Relaxed structures from a DFT study of CHCHCHCH adsorbed on Si-terminated hexagonal MoSi2(10-11)

They can include metastable forms and reference structures, such as a clean host or a free molecule. Learned potentials proposed many of the starting structures, and made any amorphous part.

A slab (C4H4Mo18Si42), relaxed in rev-vdW-DF2 with the first 27 atoms held:
68
Lattice="10.3614 0 0 -1.1248 10.3002 0 0 0 22.5" pbc="T T F"
Si 4.466 0.665 6
Si 9.451 2.389 6.018
Si 7.545 4.098 6
Si 2.169 5.822 6.018
Si 0.262 7.532 6
Si 5.248 9.255 6.018
Si 1.502 1.751 6.596
Si 4.58 5.184 6.596
Si 7.659 8.617 6.596
Si 7.383 1.099 7.139
Mo 5.476 2.832 7.148
Si 0.1 4.532 7.139
Mo 8.555 6.265 7.148
Si 3.179 7.965 7.139
Mo 1.273 9.699 7.148
Mo 9.818 0.487 7.717
Mo 2.536 3.92 7.717
Mo 5.614 7.354 7.717
Si 3.408 1.566 8.296
Mo 8.417 3.292 8.287
Si 6.487 4.999 8.296
Mo 1.134 6.726 8.287
Si -0.796 8.433 8.296
Mo 4.213 10.159 8.287
Si 0.491 2.657 8.839
Si 3.57 6.09 8.839
Si 6.649 9.524 8.839
Si 1.395 0.376 9.37
Si 6.367 2.094 9.425
Si 4.47 3.799 9.402
Si 9.439 5.543 9.41
Si 7.54 7.234 9.377
Si 2.162 8.973 9.415
Si 8.761 1.461 10.043
Si 1.467 4.917 10.074
Si 4.562 8.34 10.061
Mo 2.38 2.585 10.527
Mo 5.402 5.951 10.526
Mo 8.504 9.419 10.48
Si 4.279 0.84 10.605
Si 7.351 4.243 10.562
Si 0.057 7.679 10.575
Mo 6.719 0.164 11.15
Mo 9.764 3.614 11.101
Mo 2.472 7.064 11.146
Mo 8.35 6.472 11.603
Mo 1.032 9.897 11.596
Mo 5.346 3.026 11.658
Si 0.211 1.232 11.84
Si 6.499 8.132 11.842
Si 3.368 4.731 11.944
Si 7.734 2.358 12.204
Si 0.387 5.801 12.246
Si 3.426 9.271 12.234
Si 4.495 7.096 12.725
Si 1.232 3.404 12.832
Si 6.434 5.242 12.816
Si 9.366 8.572 12.828
Si 2.749 1.593 12.908
Si 7.619 10.296 12.867
C 4.387 2.09 13.639
C 4.006 4.638 13.887
H 4.996 1.258 14.013
C 4.789 3.369 14.028
C 4.968 5.81 14.007
H 3.146 4.72 14.579
H 5.655 3.435 14.704
H 5.206 6.127 15.032

A slab (C4H4Mo18Si42), relaxed in rev-vdW-DF2 with the first 27 atoms held:
68
Lattice="10.3614 0 0 -1.1248 10.3002 0 0 0 22.5" pbc="T T F"
Si 4.466 0.665 6
Si 9.451 2.389 6.018
Si 7.545 4.098 6
Si 2.169 5.822 6.018
Si 0.262 7.532 6
Si 5.248 9.255 6.018
Si 1.502 1.751 6.596
Si 4.58 5.184 6.596
Si 7.659 8.617 6.596
Si 7.383 1.099 7.139
Mo 5.476 2.832 7.148
Si 0.1 4.532 7.139
Mo 8.555 6.265 7.148
Si 3.179 7.965 7.139
Mo 1.273 9.699 7.148
Mo 9.818 0.487 7.717
Mo 2.536 3.92 7.717
Mo 5.614 7.354 7.717
Si 3.408 1.566 8.296
Mo 8.417 3.292 8.287
Si 6.487 4.999 8.296
Mo 1.134 6.726 8.287
Si -0.796 8.433 8.296
Mo 4.213 10.159 8.287
Si 0.491 2.657 8.839
Si 3.57 6.09 8.839
Si 6.649 9.524 8.839
Si 1.384 0.372 9.368
Si 6.369 2.11 9.419
Si 4.473 3.811 9.373
Si 9.433 5.537 9.438
Si 7.542 7.239 9.381
Si 2.154 8.98 9.417
Si 8.766 1.48 10.079
Si 1.471 4.902 10.054
Si 4.549 8.349 10.065
Mo 2.337 2.553 10.476
Mo 5.435 5.995 10.541
Mo 8.498 9.423 10.473
Si 4.268 0.824 10.579
Si 7.34 4.282 10.61
Si 0.057 7.711 10.582
Mo 2.468 7.067 11.121
Mo 6.7 0.207 11.17
Mo 9.789 3.605 11.166
Mo 5.238 3.026 11.612
Mo 1.056 9.928 11.602
Mo 8.36 6.525 11.661
Si 0.32 1.272 11.819
Si 3.321 4.678 11.784
Si 6.432 8.148 11.799
Si 7.662 2.383 12.212
Si 0.414 5.844 12.205
Si 3.431 9.263 12.262
Si 4.42 7.026 12.748
Si 3.21 1.735 12.825
Si 1.485 3.446 12.839
Si -0.936 8.656 12.825
Si 7.612 10.286 12.827
Si 5.958 4.831 13.16
C 7.591 5.589 13.68
H 8.463 4.954 13.871
C 4.944 6.034 14.284
C 7.277 6.549 14.731
H 4.078 5.655 14.846
C 5.969 6.787 15.046
H 8.082 7.047 15.283
H 5.68 7.491 15.831

A slab (C4H4Mo18Si42), relaxed in rev-vdW-DF2 with the first 27 atoms held:
68
Lattice="10.3614 0 0 -1.1248 10.3002 0 0 0 22.5" pbc="T T F"
Si 4.466 0.665 6
Si 9.451 2.389 6.018
Si 7.545 4.098 6
Si 2.169 5.822 6.018
Si 0.262 7.532 6
Si 5.248 9.255 6.018
Si 1.502 1.751 6.596
Si 4.58 5.184 6.596
Si 7.659 8.617 6.596
Si 7.383 1.099 7.139
Mo 5.476 2.832 7.148
Si 0.1 4.532 7.139
Mo 8.555 6.265 7.148
Si 3.179 7.965 7.139
Mo 1.273 9.699 7.148
Mo 9.818 0.487 7.717
Mo 2.536 3.92 7.717
Mo 5.614 7.354 7.717
Si 3.408 1.566 8.296
Mo 8.417 3.292 8.287
Si 6.487 4.999 8.296
Mo 1.134 6.726 8.287
Si -0.796 8.433 8.296
Mo 4.213 10.159 8.287
Si 0.491 2.657 8.839
Si 3.57 6.09 8.839
Si 6.649 9.524 8.839
Si 1.4 0.348 9.401
Si 6.351 2.114 9.401
Si 4.46 3.808 9.374
Si 9.454 5.539 9.415
Si 7.552 7.235 9.374
Si 2.175 8.944 9.426
Si 8.717 1.465 10.02
Si 1.498 4.9 10.066
Si 4.57 8.33 10.059
Mo 2.351 2.512 10.513
Mo 5.428 5.987 10.483
Mo 8.547 9.438 10.526
Si 4.275 0.802 10.567
Si 7.36 4.251 10.568
Si 0.074 7.709 10.614
Mo 6.69 0.188 11.108
Mo 9.777 3.61 11.157
Mo 2.507 7.043 11.155
Si 0.269 1.293 11.639
Mo 5.309 3.046 11.59
Mo 8.325 6.451 11.603
Mo 1.11 9.959 11.817
Si 3.42 4.687 11.895
Si 6.373 8.085 11.87
Si 7.69 2.367 12.227
Si 0.374 5.807 12.221
Si 3.528 9.225 12.223
Si 3.482 1.847 12.794
Si 1.454 3.542 12.75
Si 6.3 5.147 12.822
Si 7.423 10.269 12.819
Si 4.538 6.858 12.891
Si 8.93 8.432 12.926
C 0.237 8.767 13.707
C 1.283 0.924 13.81
H 0.192 0.917 14.003
C 2.012 2.215 14.005
H 0.764 7.855 14.013
C 0.799 9.977 14.134
H 1.711 9.993 14.741
H 2.159 2.533 15.048

A slab (C4H4Mo18Si42), relaxed in rev-vdW-DF2 with the first 27 atoms held:
68
Lattice="10.3614 0 0 -1.1248 10.3002 0 0 0 22.5" pbc="T T F"
Si 4.466 0.665 6
Si 9.451 2.389 6.018
Si 7.545 4.098 6
Si 2.169 5.822 6.018
Si 0.262 7.532 6
Si 5.248 9.255 6.018
Si 1.502 1.751 6.596
Si 4.58 5.184 6.596
Si 7.659 8.617 6.596
Si 7.383 1.099 7.139
Mo 5.476 2.832 7.148
Si 0.1 4.532 7.139
Mo 8.555 6.265 7.148
Si 3.179 7.965 7.139
Mo 1.273 9.699 7.148
Mo 9.818 0.487 7.717
Mo 2.536 3.92 7.717
Mo 5.614 7.354 7.717
Si 3.408 1.566 8.296
Mo 8.417 3.292 8.287
Si 6.487 4.999 8.296
Mo 1.134 6.726 8.287
Si -0.796 8.433 8.296
Mo 4.213 10.159 8.287
Si 0.491 2.657 8.839
Si 3.57 6.09 8.839
Si 6.649 9.524 8.839
Si 1.378 0.373 9.383
Si 6.364 2.115 9.424
Si 4.469 3.808 9.382
Si 9.437 5.518 9.435
Si 7.553 7.243 9.362
Si 2.152 8.98 9.418
Si 8.76 1.478 10.08
Si 1.482 4.906 10.073
Si 4.541 8.346 10.065
Mo 2.344 2.557 10.485
Mo 5.436 6.002 10.489
Si 0.063 7.685 10.538
Mo 8.498 9.412 10.498
Si 4.265 0.836 10.582
Si 7.348 4.275 10.613
Mo 2.487 7.056 11.134
Mo 6.676 0.2 11.18
Mo 9.788 3.595 11.191
Mo 5.257 3.054 11.626
Mo 1.048 9.906 11.619
Mo 8.353 6.514 11.656
Si 6.436 8.141 11.735
Si 0.294 1.246 11.857
Si 3.339 4.694 11.876
Si 0.399 5.848 12.221
Si 3.439 9.266 12.242
Si 7.67 2.392 12.258
Si 8.664 0.009 12.774
Si 3.217 1.728 12.831
Si 1.462 3.439 12.845
Si 4.415 6.906 12.825
Si -0.858 8.539 12.818
Si 5.998 5.116 12.902
C 7.545 5.934 13.688
H 8.103 5.065 14.091
C 8.295 9.21 14.185
C 7.262 6.887 14.79
H 8.793 9.916 14.871
C 7.53 8.211 14.972
H 6.773 6.425 15.66
H 7.19 8.604 15.937

A slab (C4H4Mo18Si42), relaxed in rev-vdW-DF2 with the first 27 atoms held:
68
Lattice="10.3614 0 0 -1.1248 10.3002 0 0 0 22.5" pbc="T T F"
Si 4.466 0.665 6
Si 9.451 2.389 6.018
Si 7.545 4.098 6
Si 2.169 5.822 6.018
Si 0.262 7.532 6
Si 5.248 9.255 6.018
Si 1.502 1.751 6.596
Si 4.58 5.184 6.596
Si 7.659 8.617 6.596
Si 7.383 1.099 7.139
Mo 5.476 2.832 7.148
Si 0.1 4.532 7.139
Mo 8.555 6.265 7.148
Si 3.179 7.965 7.139
Mo 1.273 9.699 7.148
Mo 9.818 0.487 7.717
Mo 2.536 3.92 7.717
Mo 5.614 7.354 7.717
Si 3.408 1.566 8.296
Mo 8.417 3.292 8.287
Si 6.487 4.999 8.296
Mo 1.134 6.726 8.287
Si -0.796 8.433 8.296
Mo 4.213 10.159 8.287
Si 0.491 2.657 8.839
Si 3.57 6.09 8.839
Si 6.649 9.524 8.839
Si 1.384 0.366 9.369
Si 6.361 2.104 9.42
Si 4.461 3.808 9.375
Si 9.445 5.547 9.415
Si 7.547 7.241 9.369
Si 2.153 8.959 9.427
Si 4.586 8.328 10.038
Si 8.756 1.469 10.052
Si 1.481 4.896 10.065
Mo 5.418 5.989 10.483
Mo 8.514 9.423 10.485
Si 4.274 0.843 10.575
Mo 2.343 2.518 10.555
Si 7.356 4.282 10.566
Si 0.086 7.705 10.597
Mo 9.751 3.653 11.148
Mo 6.707 0.187 11.161
Mo 2.511 7.042 11.188
Mo 5.28 3.08 11.603
Mo 8.342 6.484 11.596
Mo 1.06 9.883 11.642
Si 0.259 1.275 11.746
Si 3.357 4.686 11.826
Si 6.475 8.146 11.855
Si 7.66 2.406 12.198
Si 0.382 5.825 12.25
Si 3.443 9.224 12.158
Si 1.337 3.477 12.765
Si 6.342 5.178 12.825
Si 4.587 6.865 12.845
Si 9.311 8.536 12.836
Si 8.806 0.028 12.856
Si 3.59 1.974 13.049
C 3.433 0.158 13.609
H 3.226 10.088 14.127
C 2.15 2.547 14.222
C 2.263 0.111 14.526
C 1.642 1.288 14.827
H 2.443 3.296 14.978
H 0.851 9.476 15.014
H 0.805 1.31 15.531
